Cs4F2ICl (P4/m)

Cs4F2ICl was derived from Cs2FBr (P4/mbm; itself a randomly generated crystal) by replacing Br by I, then replacing 50% of the I by Cl in an ordered pattern.

How was it computed?
Quantum ESPRESSO relaxed the cell in PBEsol, with GBRV 1.5 ultrasoft PBEsol pseudopotentials, cutoffs of 45 Ry for the orbitals and 360 Ry for the density, and Gaussian smearing of 0.02 eV. That geometry also served for G0W0@PBE (VASP). A copy was also relaxed with the machine-learned potential SevenNet-l3i5.

Computing times, on virtual CPUs of a shared server
Method | k-points | One run
PBEsol (Quantum ESPRESSO) | 3×3×6 | 4.4 min on 1 CPU
mBJ (VASP) | 3×3×6 | not given
HSE06@PBE (GPAW) | 2×2×3 | not given
G0W0@PBE (VASP) | 1×1×3 | not given
SevenNet-l3i5 | n/a | under 1 s on 1 CPU
One run is the wall time to compute the 8-atom cell from scratch, at fixed geometry with those k-points, plus any analysis of its bands, orbitals and charges, which differs between methods.

The G0W0@PBE gap is rough, as its k-mesh is coarse. Spin-orbit coupling is left out of the properties listed below, though the crystal holds I. The formation energy's elemental references include the I2 molecule.

Where are the atoms?
data_Cs4F2ICl
_symmetry_space_group_name_H-M 'P4/m'
_symmetry_Int_Tables_number 83
_cell_length_a 8.322
_cell_length_b 8.322
_cell_length_c 4.035
_cell_angle_alpha 90
_cell_angle_beta 90
_cell_angle_gamma 90
loop_
_atom_site_label
_atom_site_fract_x
_atom_site_fract_y
_atom_site_fract_z
F1 0 0.5 0
Cl1 0 0 0
I1 0.5 0.5 0
Cs1 0.1553 0.3179 0.5

Cs has 2 Cl at 3.57, 2 F at 2.83 and 2 I at 3.82 Å.

What does the calculation predict?
Property | Method and value
Band gap (eV) | PBEsol gives 3.18, G0W0@PBE gives 5.53
Formation energy (eV/atom) | PBEsol gives −2.204, SevenNet-l3i5 gives −2.166
Volume per atom (Å³) | PBEsol gives 34.94, SevenNet-l3i5 gives 38.72
Bulk modulus (GPa) | SevenNet-l3i5 gives 13
Long-wavelength refractive index | PBEsol gives 1.67

In PBEsol the gap is direct; the valence edge is mainly I p.

What is known of its stability?
At 0 K, PBEsol finds a vibration that is very soft or unstable.